Relaxed structures: amorphous SiO2/HfO2 with an oxide layer of 75% Sr and 25% U

Each slab has the added oxide between SiO2 below and HfO2 above. Learned potentials melted, quenched and relaxed it. DFT then relaxed only its middle, for up to 12 steps.

A slab (Hf24O108Si24Sr6U2), relaxed in r2SCAN:
164
Lattice="10.5 0 0 0 10.5 0 0 0 30" pbc="T T F"
O 10.183 8.895 5.426
O 0.717 1.18 5.649
O 9.416 6.224 5.697
O 10.373 3.712 5.775
O 7.665 4.291 6.047
O 4.187 0.811 6.144
Si 0.645 10.102 6.121
O 5.076 3.48 6.189
Si 9.2 7.764 6.192
O 7.568 8.087 6.246
O 2.51 2.918 6.326
O 2.205 9.547 6.277
Si 9.216 4.729 6.351
Si 0.905 2.618 6.452
O 4.89 8.663 6.599
Si 3.995 2.358 6.718
Si 6.223 4.49 6.795
O 5.842 6.102 6.756
Si 3.746 9.859 6.817
Si 6.169 7.696 7.055
O 10.27 10.38 7.454
O 9.73 7.758 7.727
O 9.373 4.705 7.981
O 0.59 2.769 8.072
O 4.166 2.169 8.338
O 6.368 3.982 8.322
O 3.679 10.112 8.438
Si 9.988 9.17 8.468
O 6.127 0.39 8.619
O 6.428 7.874 8.678
Si 10.389 3.931 8.993
Si 4.596 0.791 9.1
O 0.977 9.071 9.088
O 8.571 9.499 9.145
O 0.966 5.076 9.285
O 8.431 1.512 9.423
Si 7.503 0.189 9.459
Si 6.319 4.383 9.89
O 7.114 5.771 10.006
O 2.951 6.405 10.068
Si 6.761 7.357 10.198
O 9.74 3.47 10.398
Si 1.531 5.794 10.619
O 4.495 0.813 10.702
O 4.887 4.528 10.671
Si 1.232 8.777 10.716
Si 8.503 2.435 10.758
O 7.147 3.303 10.765
O 5.278 7.701 10.802
O 6.98 0.092 11.023
O 0.659 7.223 10.951
Si 3.752 7.378 11.095
O 7.941 7.819 11.162
O 2.815 8.704 11.212
O 0.495 9.877 11.607
O 1.236 4.84 11.846
Si 5.603 0.47 11.876
Sr 9.304 5.73 12.01
O 8.883 1.736 12.127
Si 4.721 5.077 12.217
O 3.795 6.405 12.422
Sr 0.907 1.778 12.559
O 6.229 5.509 12.612
Sr 8.795 9.558 12.58
O 5.754 1.897 12.714
O 5.401 9.857 12.965
O 4.164 3.946 13.211
O 3.179 1.562 13.579
Si 4.503 2.44 13.667
O 8.152 4.31 13.841
Si 6.958 5.337 14.042
O 9.989 0.792 14.348
O 10.135 6.244 14.415
Sr 7.901 2.058 14.527
O 7.494 6.823 14.503
Sr 3.832 10.023 14.651
O 9.839 8.693 15.04
O 5.26 2.29 15.148
O 5.823 5.055 15.156
O 4.501 7.871 15.462
Si 9.903 10.253 15.586
U 9.189 6.767 15.931
O 8.402 0.05 16.236
Sr 2.218 7.163 16.273
U 5.719 6.704 16.476
O 0.669 10.312 16.597
O 7.917 5.268 16.744
O 4.412 0.54 16.831
Si 4.872 2.122 16.777
O 0.391 5.692 16.773
O 4.027 5.735 16.809
O 7.566 7.945 16.831
O 3.719 3.16 17.204
O 6.145 2.447 17.769
Hf 7.888 9.677 18.04
O 5.255 8.07 18.08
O 9.725 8.604 18.198
O 2.424 8.715 18.267
O 5.891 5.577 18.547
O 2.325 6.117 18.532
O 9.34 0.569 18.626
O 2.47 0.704 18.619
Hf 3.832 4.644 18.606
Hf 4.146 9.908 18.642
Hf 0.722 10.077 18.625
O 6.135 0.012 18.717
Hf 0.54 5.049 18.656
O 9.276 6.145 18.672
O 9.647 3.567 18.827
Hf 7.798 4.762 18.811
O 1.966 3.693 19.201
Hf 6.013 1.798 19.821
O 7.579 8.425 19.759
O 4.402 3.151 19.9
Hf 9.247 1.956 20.043
O 7.49 3.195 20.014
Hf 5.815 7.248 19.979
Hf 2.428 7.488 20.028
Hf 9.425 7.583 20.037
Hf 2.614 2.034 20.059
O 0.709 8.694 20.246
O 4.176 8.551 20.272
O 4.239 0.695 20.418
O 0.662 1.093 20.408
O 4.1 5.987 20.423
O 7.57 5.971 20.491
O 0.613 6.081 20.461
O 7.683 0.776 20.581
O 5.902 1.947 22.134
O 2.403 1.95 22.133
O 9.409 1.952 22.135
O 2.402 7.2 22.132
O 5.906 7.196 22.129
O 9.414 7.202 22.133
O 2.4 4.672 22.33
O 5.902 4.67 22.326
O 9.403 4.673 22.326
O 2.404 9.923 22.333
O 5.903 9.92 22.327
O 9.405 9.923 22.332
Hf 0.654 0.538 22.619
Hf 4.153 0.536 22.618
Hf 7.653 0.534 22.619
Hf 0.652 5.789 22.616
Hf 4.151 5.784 22.612
Hf 7.652 5.785 22.614
Hf 2.399 3.2 23.718
Hf 5.9 3.198 23.718
Hf 9.403 3.201 23.719
Hf 2.404 8.448 23.718
Hf 5.903 8.446 23.716
Hf 9.406 8.45 23.72
O 0.653 1.908 24.091
O 4.151 1.903 24.091
O 7.649 1.903 24.09
O 0.649 4.35 24.145
O 4.151 4.344 24.14
O 7.651 4.346 24.141
O 0.653 7.156 24.092
O 4.154 7.151 24.085
O 7.654 7.153 24.085
O 0.655 9.598 24.148
O 4.155 9.593 24.143
O 7.651 9.595 24.144

A slab (Hf24O108Si24Sr6U2), relaxed in r2SCAN:
164
Lattice="10.5 0 0 0 10.5 0 0 0 29" pbc="T T F"
O 1.71 0.561 5.042
O 2.025 3.406 5.169
O 2.77 6.049 5.431
O 9.518 6.581 5.421
O 8.828 3.955 5.48
O 4.935 7.755 5.544
O 2.35 8.626 5.549
O 10.242 9.147 5.515
Si 1.447 2 5.762
O 10.325 1.927 5.885
Si 1.227 9.735 5.885
O 7.623 1.511 5.99
Si 3.375 7.465 6
Si 2.111 4.739 6.145
O 7.717 8.217 6.096
Si 9.323 7.994 6.204
Si 8.882 2.516 6.257
Si 9.522 5.212 6.264
Si 6.15 8.318 6.516
O 0.576 4.932 6.644
O 5.924 9.937 6.608
Si 6.875 0.625 7.156
O 2.175 1.933 7.22
O 3.033 4.495 7.441
O 1.116 10.161 7.474
O 8.635 5.38 7.631
O 3.365 7.484 7.625
O 9.944 7.774 7.71
O 8.842 2.826 7.855
O 5.944 7.46 7.896
O 8.086 10.448 8.001
O 5.98 1.523 8.148
Si 1.67 0.915 8.372
Si 8.258 4.146 8.607
Si 4.543 7.228 8.714
O 6.67 3.954 8.83
Si 3.508 4.476 8.942
O 0.198 1.239 9.02
O 2.856 0.153 9.16
Si 9.249 0.386 9.16
O 4.272 3.13 9.258
O 4.417 5.77 9.346
Si 10.346 8.067 9.258
Si 5.812 2.593 9.389
O 1.466 8.229 9.628
O 9.696 9.447 9.722
O 2.14 4.52 9.801
O 4.065 8.341 9.892
O 9.084 4.169 9.991
Si 2.696 9.26 9.977
O 9.716 6.94 10.237
O 8.606 1.114 10.441
O 5.983 2.012 10.843
O 2.04 2.101 10.903
Si 2.01 3.702 11.186
Si 9.504 4.114 11.525
O 2.421 9.882 11.492
O 0.607 4.214 11.79
Si 9.25 6.987 11.819
Si 1.807 0.879 11.985
Si 9.106 1.192 11.999
O 7.817 7.738 12.024
O 0.197 0.671 12.15
O 3.12 4.338 12.168
O 9.053 2.799 12.335
O 8.932 5.423 12.286
O 5.898 5.889 12.287
Sr 2.342 6.872 12.446
Sr 5.889 0.336 12.707
O 10.488 7.526 12.669
O 8.289 0.277 12.984
Si 6.577 7.195 12.995
Hf 4.806 4.545 13.235
O 5.417 8.317 13.227
O 2.532 1.391 13.294
O 6.429 3.384 13.724
Sr 10.251 9.429 14.151
O 4.081 5.888 14.386
O 7.261 6.785 14.415
O 2.383 7.77 14.621
O 3.731 10.119 14.743
O 4.235 3.01 14.762
Sr 8.319 4.517 14.755
Si 5.828 2.744 15.118
O 6.077 1.15 15.197
O 0.959 0.685 15.409
O 8.718 2.027 15.401
U 4.244 7.925 15.391
U 2.958 1.198 15.482
O 8.442 9.168 15.641
O 5.822 8.94 15.962
O 10.224 4.247 16.143
Hf 7.794 0.437 16.227
Sr 1.985 5.458 16.221
O 2.101 2.773 16.334
O 6.302 3.647 16.346
Hf 10.464 2.278 16.413
Hf 7.367 7.538 16.426
O 5.588 6.553 16.7
O 7.997 5.713 17.027
O 3.271 7.665 17.115
O 3.33 0.398 17.415
O 9.539 0.71 17.374
O 0.285 6.374 17.676
O 3.698 5.162 17.921
O 6.828 0.574 17.989
Hf 5.85 4.906 17.994
Hf 9.438 4.847 18.149
O 7.598 8.337 18.241
O 0.027 2.885 18.412
O 7.696 3.796 18.779
O 5.143 3.162 18.89
O 10.235 9.272 19.038
Hf 3.63 6.89 19.106
Hf 10.299 0.697 19.209
O 4.921 8.683 19.196
Hf 3.394 10.111 19.235
Hf 6.739 2.163 19.354
Sr 2.751 3.407 19.386
Hf 0.331 7.434 19.357
O 2.239 8.524 19.367
Hf 6.731 9.504 19.447
O 1.816 0.818 19.819
O 5.346 5.958 19.75
O 9.242 6.052 19.756
O 5.278 0.612 19.932
O 8.429 0.719 19.928
O 1.889 5.993 19.868
O 0.007 2.128 21.487
O 3.513 2.124 21.492
O 7.014 2.131 21.498
O 0.012 7.374 21.483
O 3.522 7.373 21.488
O 7.029 7.379 21.492
O 0.017 4.846 21.684
O 3.519 4.845 21.688
O 7.018 4.852 21.695
O 0.015 10.1 21.677
O 3.521 10.097 21.68
O 7.019 10.101 21.687
Hf 1.766 0.713 21.966
Hf 5.269 0.716 21.978
Hf 8.767 0.72 21.972
Hf 1.768 5.959 21.97
Hf 5.269 5.964 21.977
Hf 8.771 5.967 21.974
Hf 0.014 3.375 23.076
Hf 3.514 3.374 23.08
Hf 7.016 3.381 23.084
Hf 0.019 8.628 23.066
Hf 3.52 8.627 23.07
Hf 7.024 8.629 23.076
O 1.759 2.079 23.441
O 8.767 2.086 23.45
O 1.768 7.331 23.436
O 5.274 7.332 23.447
O 8.778 7.335 23.449
O 5.261 2.082 23.454
O 1.766 4.522 23.504
O 5.263 4.525 23.508
O 8.768 4.529 23.505
O 1.769 9.773 23.491
O 5.269 9.773 23.5
O 8.771 9.779 23.498

A slab (Hf24O108Si24Sr6U2), relaxed in r2SCAN:
164
Lattice="10.5 0 0 0 10.5 0 0 0 30" pbc="T T F"
O 8.546 9.016 5.41
O 9.991 1.163 5.606
O 8.214 6.169 5.639
O 1.482 3.083 6.035
O 9.409 3.753 6.052
O 6.736 4.058 6.235
Si 7.879 7.685 6.173
Si 9.007 10.452 6.161
O 2.165 5.665 6.318
O 6.249 7.796 6.328
O 7.59 0.715 6.378
Si 10.462 2.546 6.396
Si 8.198 4.75 6.482
O 3.49 7.952 6.622
O 4.088 3.887 6.656
Si 2.477 4.132 6.803
O 5.176 10.099 6.844
Si 4.969 8.501 7.066
Si 2.273 7.023 7.217
Si 5.566 3.624 7.284
O 0.841 7.789 7.266
Si 6.334 0.602 7.396
O 9.816 9.944 7.486
O 5.664 2.043 7.596
O 8.616 7.689 7.611
O 10.492 2.224 7.978
Si 10.016 8.405 7.987
O 8.33 4.993 8.099
O 2.137 4.033 8.388
O 5.89 4.426 8.683
O 2.608 6.528 8.742
O 4.992 8.235 8.655
O 6.987 0.029 8.761
Si 7.31 4.896 9.363
Si 0.039 1.535 9.484
Si 2.454 5.144 9.532
O 0.035 8.437 9.548
O 1.137 0.327 9.554
O 7.169 6.435 9.919
O 9.085 0.97 10.009
Si 4.326 8.727 10.036
O 4.566 10.301 9.985
Si 7.689 0.172 10.173
O 2.704 8.642 10.202
O 3.816 4.803 10.336
Si 1.196 9.375 10.328
O 4.352 2.209 10.392
O 7.825 9.093 10.482
O 0.466 2.641 10.602
O 7.621 3.958 10.655
O 1.272 5.139 10.676
Si 7.001 7.747 10.859
Si 4.942 0.865 11.105
O 5.392 8.043 11.108
O 6.621 0.894 11.2
Si 4.035 3.505 11.278
Si 1.069 3.76 11.609
O 0.862 9.439 11.873
O 2.601 3.303 12.066
O 5.392 3.577 12.199
Si 7.069 3.768 12.199
O 7.883 7.46 12.196
O 4.35 0.593 12.559
Sr 0.268 7.08 12.603
O 0.137 4.165 12.849
O 7.026 5.197 12.971
O 7.887 2.735 13.099
O 3.78 5.95 13.064
Si 7.649 6.593 13.533
Sr 2.19 0.036 13.791
Sr 6.044 1.306 14.147
O 1.638 8.07 14.195
O 9.02 6.53 14.322
O 6.387 7.13 14.389
U 4.813 5.49 14.477
O 1.008 2.412 14.902
U 9.728 3.291 14.861
O 5.553 3.65 14.895
O 3.708 1.313 15.574
O 3.173 4.629 15.606
O 9.074 1.472 15.746
O 8.119 3.979 15.664
Si 2.069 7.891 15.701
O 3.514 7.087 15.843
O 7.356 9.919 15.82
Hf 2.744 2.785 16.346
O 0.069 4.486 16.271
Sr 7.823 7.632 16.394
O 2.189 9.342 16.422
O 5.678 5.609 16.489
Si 7.925 0.684 16.626
O 6.587 1.652 16.637
O 0.905 7.287 16.757
Hf 6.333 3.623 16.887
Sr 4.784 10.129 17.213
Hf 3.823 5.753 17.488
O 4.427 3.538 17.629
Hf 0.276 5.681 17.864
O 1.71 2.334 17.963
O 6.183 8.088 18.026
O 8.431 0.405 18.145
O 2.127 4.912 18.177
O 9.009 6.712 18.45
O 3.113 7.524 18.365
Hf 1.52 8.817 18.413
O 7.269 3.68 18.643
O 2.683 10.322 18.646
O 5.133 0.862 19.403
O 10.252 4.393 19.397
O 4.771 5.882 19.447
O 0.894 6.952 19.529
O 10.221 9.231 19.555
Hf 1.422 3.133 19.682
Hf 6.196 7.423 19.761
Hf 8.994 0.347 20.036
O 10.193 1.933 20.052
Sr 5.04 3.186 20.128
Hf 8.568 3.6 20.141
Hf 9.507 7.387 20.219
Hf 3.029 6.864 20.282
Hf 3.741 10.437 20.281
O 4.778 8.541 20.392
O 7.826 8.596 20.597
O 2.609 1.798 20.687
O 7.659 1.798 20.72
O 7.786 5.408 20.721
O 2.274 8.739 20.721
O 2.358 5.005 20.755
O 3.721 3.486 22.343
O 8.971 3.487 22.35
O 3.723 6.985 22.341
O 8.974 6.983 22.348
O 3.722 10.482 22.341
O 8.974 10.484 22.35
O 1.193 3.489 22.538
O 6.446 3.491 22.541
O 1.195 6.988 22.54
O 6.447 6.991 22.542
O 1.194 10.489 22.541
O 6.446 10.492 22.54
Hf 2.308 1.74 22.825
Hf 7.561 1.74 22.832
Hf 2.309 5.239 22.826
Hf 7.561 5.24 22.834
Hf 2.311 8.739 22.826
Hf 7.562 8.74 22.834
Hf 4.974 3.489 23.927
Hf 10.226 3.488 23.932
Hf 4.974 6.989 23.928
Hf 10.226 6.988 23.932
Hf 4.973 10.488 23.926
Hf 10.226 10.489 23.933
O 3.679 1.737 24.296
O 8.93 1.74 24.305
O 3.681 5.24 24.297
O 8.931 5.241 24.308
O 3.68 8.737 24.299
O 8.932 8.736 24.307
O 0.872 1.74 24.354
O 6.12 1.739 24.354
O 0.874 5.238 24.352
O 6.12 5.239 24.355
O 0.873 8.74 24.353
O 6.12 8.741 24.354

A slab (Hf24O108Si24Sr6U2), relaxed in r2SCAN:
164
Lattice="10.5 0 0 0 10.5 0 0 0 30" pbc="T T F"
O 1.194 2.421 5.491
O 9.444 0.815 5.851
O 3.773 2.955 5.916
O 1.853 4.984 5.874
O 1.628 7.661 5.969
O 5.391 8.342 6.125
O 7.312 9.922 6.15
Si 2.246 3.444 6.209
O 3.962 6.274 6.195
O 5.031 0.62 6.265
Si 0.433 1.247 6.313
O 1.341 10.381 6.27
O 9.752 8.802 6.439
Si 2.404 6.354 6.564
O 6.418 5.698 6.696
Si 0.856 8.887 6.707
Si 5.823 9.786 6.739
Si 8.786 10.09 6.702
Si 4.861 2.137 6.823
O 6.269 3.005 6.835
Si 5.295 6.881 6.839
Si 6.443 4.4 7.688
O 0.125 1.775 7.816
O 2.088 3.343 7.808
O 2.34 6.485 8.193
O 1.108 8.76 8.305
O 8.699 10.322 8.318
O 4.353 1.982 8.374
O 5.27 7.155 8.44
O 5.719 9.681 8.367
O 5.158 4.375 8.684
O 7.704 4.504 8.719
Si 0.986 2.712 8.796
Si 1.553 7.498 9.206
Si 5.941 8.342 9.296
O 0.121 3.906 9.443
Si 4.361 3.223 9.464
O 7.546 8.311 9.663
Si 8.379 9.733 9.792
O 1.679 1.722 9.905
O 0.423 6.602 9.899
O 3.098 4.04 10.133
Si 7.59 4.772 10.333
O 2.507 8.13 10.329
Si 0.038 5.138 10.488
O 5.082 8.644 10.645
O 7.381 0.164 10.675
O 6.486 5.814 10.722
O 5.033 2.534 10.753
O 9.663 9.496 10.808
O 9.017 5.343 10.93
O 7.476 3.301 11.059
Si 3.584 8.889 11.246
Si 2.129 1.248 11.395
O 3.195 10.488 11.388
Si 2.567 4.168 11.668
O 1.019 4.69 11.69
Si 6.14 2.893 11.879
O 0.798 0.703 12.139
O 2.583 2.601 12.222
Si 7.265 0.261 12.3
Si 10.095 10.153 12.262
Sr 7.279 7.189 12.37
O 3.324 5.316 12.5
O 6.382 1.514 12.723
O 3.583 8.138 12.686
O 8.8 0.463 12.828
O 5.715 3.958 12.945
O 6.553 9.514 13.049
Si 3.769 6.63 13.387
O 10.482 9.042 13.375
O 5.326 6.504 13.745
O 8.617 5.987 13.995
O 2.776 6.643 14.662
Hf 6.047 4.691 14.755
Hf 5.446 9.888 14.778
Si 0.34 9.203 14.981
O 1.889 9.718 15.23
O 4.241 0.861 15.322
Sr 9.49 2.318 15.521
O 7.466 3.536 15.466
O 0.503 7.721 15.658
O 9.859 10.286 15.684
O 6.853 0.082 15.818
O 4.626 3.942 15.761
O 8.399 8.142 15.823
O 10.281 4.717 15.909
U 9.045 6.246 15.861
O 4.731 8.452 15.885
Sr 2.358 4.458 16.044
O 6.735 6.141 16.062
Hf 2.56 7.867 16.321
Hf 2.683 0.722 16.53
O 1.308 2.105 16.493
Sr 5.909 2.186 16.838
Hf 8.357 9.776 17.066
O 3.708 6.404 17.169
Hf 5.57 7.06 17.346
O 3.004 9.499 17.608
O 8.213 1.333 17.801
O 8.985 6.197 18.006
O 6.793 8.718 18.077
O 1.56 7.618 18.188
O 3.374 1.582 18.261
O 1.772 4.851 18.488
O 9.701 9.349 18.47
O 6.237 5.478 18.622
Sr 1.009 2.509 19.154
O 5.879 2.076 19.282
U 0.589 6.112 19.33
O 4.689 7.669 19.311
Hf 2.931 8.74 19.483
Hf 7.899 5.464 19.635
Hf 7.901 1.723 19.734
O 9.915 4.504 19.682
Sr 4.131 5.287 19.936
Hf 6.165 8.837 20.024
O 9.774 1.039 20.07
Hf 4.191 1.632 20.063
O 4.452 10.1 20.161
O 10.008 7.366 20.291
Hf 10.2 9.633 20.291
O 1.685 10.171 20.282
O 2.96 3.228 20.495
O 7.631 3.603 20.477
O 2.323 7.034 20.529
O 7.275 7.156 20.543
O 7.429 10.396 20.502
O 0.761 1.776 22.162
O 6.011 1.774 22.164
O 0.759 5.278 22.161
O 6.01 5.277 22.163
O 0.76 8.778 22.161
O 6.009 8.775 22.161
O 3.289 1.769 22.358
O 8.538 1.77 22.359
O 3.288 5.267 22.358
O 8.539 5.268 22.36
O 3.288 8.769 22.358
O 8.538 8.769 22.357
Hf 2.175 0.019 22.647
Hf 7.425 0.018 22.646
Hf 2.176 3.519 22.646
Hf 7.426 3.52 22.648
Hf 2.176 7.019 22.644
Hf 7.425 7.019 22.646
Hf 4.761 1.768 23.748
Hf 10.012 1.769 23.748
Hf 4.761 5.268 23.747
Hf 10.012 5.269 23.746
Hf 4.761 8.767 23.746
Hf 10.011 8.769 23.747
O 0.807 0.024 24.12
O 6.057 0.02 24.118
O 0.807 3.524 24.116
O 6.056 3.523 24.119
O 0.807 7.024 24.117
O 6.056 7.023 24.119
O 3.616 0.018 24.172
O 8.866 0.019 24.171
O 3.615 3.517 24.173
O 8.866 3.519 24.175
O 3.616 7.017 24.17
O 8.867 7.019 24.172

A slab (Hf24O108Si24Sr6U2), relaxed in r2SCAN:
164
Lattice="10.5 0 0 0 10.5 0 0 0 29" pbc="T T F"
O 4.05 3.231 5.188
O 6.595 4.036 5.26
O 1.349 4.02 5.44
O 7.47 6.649 5.451
O 6.12 1.372 5.597
O 5.039 7.69 5.606
O 3.249 5.728 5.67
Si 5.555 2.891 5.772
O 6.96 9.418 5.807
Si 2.902 4.169 5.92
O 9.084 4.483 5.859
Si 7.578 5.099 6.024
Si 6.583 7.89 6.087
O 8.576 0.774 6.279
Si 0.034 3.964 6.425
Si 3.808 7.034 6.434
Si 7.029 0.372 6.533
O 2.605 8.134 6.544
O 0.008 2.388 6.812
O 0.534 10.145 6.776
Si 9.966 0.881 7.089
O 5.448 2.96 7.379
Si 1.488 8.949 7.43
O 2.979 3.756 7.511
O 0.316 5.029 7.616
O 6.995 5.216 7.56
O 6.71 7.757 7.711
O 4.504 6.445 7.808
O 0.514 7.755 7.986
O 6.599 0.377 8.158
Si 4.164 3.02 8.336
Si 6.077 6.374 8.278
O 2.411 9.719 8.516
O 9.461 0.794 8.618
Si 0.559 6.25 8.627
O 3.743 1.508 8.744
Si 7.897 0.584 9.261
Si 3.576 10.47 9.427
O 9.691 5.837 9.511
O 4.372 4.02 9.646
O 4.844 9.579 9.736
O 5.959 6.209 9.863
O 1.526 6.5 9.939
O 8.174 9.643 10.101
O 7.427 1.679 10.279
Si 4.837 5.242 10.583
O 2.984 0.279 10.923
Si 9.468 5.008 10.9
O 9.933 3.445 11.031
O 10.434 8.497 10.998
O 7.926 5.274 11.21
O 3.892 6.391 11.236
Si 0.729 7.114 11.272
Sr 6.256 8.452 11.269
Si 9.293 9.638 11.34
O 9.937 0.631 11.385
O 1.508 2.058 11.905
Si 10.392 2.115 11.897
O 5.529 4.562 11.853
O 10.319 5.942 11.96
Sr 6.095 2.156 12.07
Si 2.642 0.991 12.306
O 1.815 7.38 12.442
Si 6.963 5.133 12.522
Si 3.341 6.968 12.636
O 8.472 9.265 12.669
O 3.886 1.662 13.103
O 4.061 8.36 13.126
O 6.754 6.553 13.232
O 7.438 3.826 13.256
O 2.157 10.296 13.362
O 9.947 2.198 13.452
O 1.943 3.908 13.734
O 3.665 5.971 13.866
Si 3.184 9.35 14.183
O 6.229 1.46 14.511
Si 3.1 4.633 14.608
Sr 8.787 0.025 14.786
Sr 8.83 6.979 14.828
O 4.401 10.115 14.933
O 4.428 3.76 14.956
O 9.822 4.688 15.108
U 0.537 3.199 15.159
O 2.529 8.472 15.349
U 4.513 1.659 15.418
Sr 7.584 3.475 15.465
Sr 5.323 7.264 15.584
O 2.347 1.974 15.756
O 10.195 8.818 15.807
O 2.201 5.004 15.884
O 7.314 8.742 15.883
O 9.687 2.089 15.958
O 7.025 5.635 16.216
O 5.973 2.245 16.894
Hf 1.223 8.733 16.889
O 3.784 0.667 17.511
O 1.03 0.16 17.608
O 0.785 3.529 17.558
O 3.668 6.667 17.586
O 0.925 6.862 17.58
O 8.748 0.173 17.745
O 3.403 3.527 17.846
O 8.834 7.062 17.779
Hf 7.702 8.84 17.79
Hf 2.148 5.267 17.929
Hf 2.086 1.846 17.982
O 8.254 3.566 17.983
Hf 7.446 5.575 18.112
Hf 7.339 1.616 18.31
O 6.297 7.443 18.343
O 6.316 10.229 18.416
O 5.82 5.082 19.173
O 0.692 8.787 19.155
Hf 10.145 0.035 19.283
Hf 4.591 0.157 19.285
Hf 9.954 3.568 19.275
Hf 4.602 6.948 19.272
Hf 10.172 7.037 19.315
Hf 4.62 3.523 19.397
O 0.64 1.859 19.479
O 0.694 5.217 19.469
O 5.855 1.933 19.601
O 3.813 8.816 19.692
O 3.287 1.771 19.798
O 8.668 1.787 19.836
O 3.349 5.295 19.803
O 8.703 5.359 19.807
O 8.715 8.847 19.761
O 9.844 0.065 21.449
O 4.591 7.059 21.45
O 9.84 7.06 21.444
O 4.596 0.064 21.455
O 4.593 3.56 21.456
O 9.842 3.562 21.451
O 2.066 0.064 21.649
O 7.313 0.06 21.646
O 2.063 3.561 21.65
O 7.312 3.559 21.648
O 2.059 7.061 21.639
O 7.31 7.06 21.638
Hf 3.179 1.813 21.94
Hf 8.428 1.81 21.933
Hf 3.176 5.313 21.934
Hf 8.427 5.311 21.927
Hf 3.177 8.81 21.931
Hf 8.427 8.81 21.926
Hf 0.59 0.06 23.037
Hf 5.841 0.058 23.04
Hf 0.588 3.561 23.039
Hf 5.84 3.559 23.041
Hf 0.588 7.061 23.031
Hf 5.84 7.058 23.034
O 4.542 1.813 23.42
O 9.791 1.813 23.411
O 4.541 5.314 23.411
O 9.789 5.316 23.407
O 4.543 8.809 23.406
O 9.792 8.812 23.401
O 1.733 1.812 23.463
O 6.985 1.808 23.46
O 1.732 5.314 23.457
O 6.985 5.311 23.455
O 1.734 8.808 23.456
O 6.986 8.806 23.456

A slab (Hf24O108Si24Sr6U2), relaxed in r2SCAN:
164
Lattice="10.5 0 0 0 10.5 0 0 0 29" pbc="T T F"
O 5.556 5.339 5.038
O 2.915 6.08 5.064
O 3.831 10.454 5.077
O 4.749 7.971 5.158
O 6.627 9.704 5.181
O 1.243 9.675 5.312
Si 4.431 6.442 5.543
O 7.293 3.114 5.59
O 9.223 9.119 5.58
Si 5.069 9.499 5.617
O 1.045 4.351 5.698
O 0.517 7.113 5.697
Si 2.395 0.167 5.875
O 1.891 1.73 5.93
O 9.864 2.401 6.001
Si 6.113 4.17 6.036
Si 1.555 5.878 5.954
Si 0.204 8.68 6.088
Si 7.862 9.688 6.258
Si 0.844 2.901 6.435
O 4.822 3.277 6.508
Si 8.362 2.306 6.567
O 8.015 0.734 6.746
O 4.457 6.346 7.157
O 5.171 9.845 7.216
O 6.718 4.893 7.375
O 2.683 10.059 7.362
O 1.917 5.953 7.535
O 7.599 8.615 7.473
O 0.293 8.938 7.695
O 8.348 3.036 8.038
O 0.941 3.118 8.048
Si 4.509 2.993 8.088
Si 3.371 5.82 8.22
Si 4.021 10.445 8.197
O 3.85 1.557 8.287
Si 7.117 3.914 8.618
O 3.652 4.265 8.637
O 5.861 2.979 9.015
Si 7.899 8.621 9.105
Si 10.217 9.089 9.175
O 8.887 10.01 9.301
O 9.353 7.699 9.441
O 3.31 6.604 9.601
Si 0.955 2.737 9.661
O 7.675 4.907 9.736
O 3.656 9.917 9.707
O 1.762 1.326 9.991
O 6.67 8.344 10.011
O 9.893 2.382 10.097
O 0.999 9.304 10.154
O 1.504 3.954 10.509
Sr 0.89 6.292 10.469
Si 2.231 10.361 10.477
Sr 4.752 7.693 11.234
Si 7.364 5.057 11.313
Si 9.141 2.211 11.48
O 7.926 1.139 11.694
O 5.868 5.393 11.655
O 7.862 3.461 11.767
Sr 3.733 4.165 11.808
O 8.517 5.958 11.957
O 2.607 10.194 12.02
O 2.503 6.62 12.308
O 5.403 2.229 12.393
Si 6.956 2.184 12.552
O 10.122 2.225 12.736
O 10.495 6.902 13.031
Si 9.102 6.168 13.486
Si 1.555 7.053 13.53
Si 2.657 9.862 13.641
O 2.903 3.322 13.876
O 1.686 8.611 13.941
O 9.562 4.641 13.997
O 4.199 9.441 13.983
O 7.463 2.315 14.088
O 2.175 0.625 14.494
O 8.08 6.737 14.525
O 4.44 5.225 14.558
Sr 4.918 1.53 14.775
U 9.644 2.781 14.762
O 1.71 6.126 14.847
O 10.016 0.986 15.427
U 2.877 4.493 15.428
O 1.069 3.062 15.745
O 6.59 9.923 15.729
Sr 6.551 5.45 15.879
Hf 4.951 9.026 15.922
Hf 1.537 0.993 16.421
O 4.176 3.215 16.374
O 8.608 3.413 16.39
O 3.732 0.059 16.473
O 4.736 7.095 16.464
Sr 8.81 10.035 17.039
O 0.902 9.992 17.485
O 2.969 5.137 17.887
O 10.464 1.896 18.005
O 0.323 4.979 18.041
O 2.613 1.714 18.07
O 5.434 8.951 18.111
O 5.503 5.037 18.165
O 9.735 8.083 18.225
O 2.961 8.665 18.157
O 5.259 1.671 18.307
Hf 9.46 3.619 18.289
O 8.346 5.546 18.375
Hf 3.967 6.922 18.371
Hf 4.021 3.399 18.494
Hf 3.893 10.489 18.53
Si 9.111 6.863 19.044
Hf 1.156 8.877 19.268
O 7.602 10.488 19.261
O 7.709 3.294 19.401
Hf 1.131 1.614 19.683
Hf 1.404 5.14 19.665
Hf 6.663 5.179 19.708
O 2.25 6.953 19.651
Hf 6.582 1.662 19.767
Hf 6.511 8.882 19.762
O 2.515 3.422 19.871
O 7.721 7.248 19.854
O 2.42 10.444 19.888
O 5.187 6.92 20.055
O 10.459 10.431 20.146
O 10.406 3.413 20.167
O 5.274 3.481 20.192
O 10.239 6.589 20.178
O 5.175 10.442 20.238
O 1.068 1.67 21.821
O 6.318 1.671 21.819
O 1.069 5.171 21.823
O 6.319 5.172 21.821
O 1.072 8.665 21.826
O 6.32 8.668 21.822
O 3.791 1.679 22.015
O 9.041 1.669 22.013
O 3.79 5.181 22.017
O 9.042 5.173 22.017
O 3.791 8.676 22.016
O 9.043 8.67 22.016
Hf 4.906 3.429 22.303
Hf 10.156 3.422 22.304
Hf 4.909 6.928 22.305
Hf 10.16 6.922 22.308
Hf 4.907 10.426 22.302
Hf 10.157 10.421 22.304
Hf 2.321 1.677 23.405
Hf 7.569 1.67 23.404
Hf 2.321 5.177 23.409
Hf 7.572 5.171 23.406
Hf 2.324 8.675 23.41
Hf 7.572 8.67 23.406
O 1.025 3.427 23.779
O 3.467 3.428 23.829
O 6.275 3.425 23.777
O 8.716 3.419 23.827
O 1.03 6.921 23.784
O 3.473 6.929 23.836
O 6.279 6.922 23.779
O 8.721 6.922 23.834
O 1.026 10.427 23.778
O 3.467 10.428 23.828
O 6.274 10.425 23.777
O 8.716 10.42 23.828
